AgGa2SbTe2 (I-4m2)

AgGa2SbTe2 was derived from AgIn2AsTe2 (I-4m2; itself a constructed crystal) by replacing In by Ga, then replacing As by Sb.

Method
r2SCAN: meta-GGA DFT (our DFT code), gave the structure
HSE06: hybrid DFT (VASP), at the r2SCAN geometry
PBEsol: plane-wave DFT (our DFT code), relaxed for itself
PBE0+SOC: hybrid DFT (our DFT code), relaxed for itself

Computing times, on virtual CPUs of a shared AMD EPYC server
Method | k-points | One run
r2SCAN (our DFT code) | 6×6×6 | 62 s on 1 CPU
PBEsol (our DFT code) | 6×6×6 | 37 s on 1 CPU
rMGGAC (VASP) | 6×6×6 | not given
MS2 (GPAW) | 6×6×6 | not given
HSE06 (VASP) | 4×4×4 | not given
PBE0+SOC (our DFT code) | 4×4×4 | 3.9 min on 12 CPUs
One run is the wall time to compute the 6-atom cell from scratch, at fixed geometry with those k-points, plus any analysis of its bands, orbitals and charges, which differs between methods. Semilocal runs correct the energies, forces and stresses of PBE0+SOC (our DFT code) for a coarse k-mesh, and a single run's time leaves them out.

PBE0 is a global hybrid on PBE. PBE0 typically makes a semiconductor's gap 0.5 eV too wide.

Structure
The crystal is tetragonal (I-4m2). Its primitive cell in JSON:
{"lattice_angstrom": [[0.0, -4.3455, 0.0], [-4.3455, 0.0, 0.0], [2.1727, -2.1727, -9.5938]], "species": ["Sb", "Ag", "Ga", "Ga", "Te", "Te"], "fractional": [[0.25, 0.25, 0.5], [0.0, 0.0, 0.0], [0.329, 0.671, 0.342], [0.671, 0.329, 0.658], [0.5896, 0.9104, 0.8207], [0.9104, 0.5896, 0.1793]]}

Ga has 2 Sb at 2.65 and 2 Te at 2.68 Å; Ag has 4 Te at 2.77 Å.

Stability
At 0 K, r2SCAN finds no imaginary vibration at the zone centre.

Properties
Property | Method and value
Band gap (eV) | r2SCAN gives 0.00, HSE06 gives 0.43, PBEsol gives 0.00, PBE0+SOC gives 0.80
Formation energy (eV/atom) | r2SCAN gives −0.280, PBEsol gives −0.168
Volume per atom (Å³) | r2SCAN gives 30.19, PBEsol gives 29.53, PBE0+SOC gives 30.25
Bulk modulus (GPa) | PBEsol gives 49
Shear modulus (GPa) | PBEsol gives 20
Debye temperature from elasticity (K) | PBEsol gives 199
Highest TO phonon at Γ (cm⁻¹) | r2SCAN gives 222, PBEsol gives 217

It has no band gap in r2SCAN.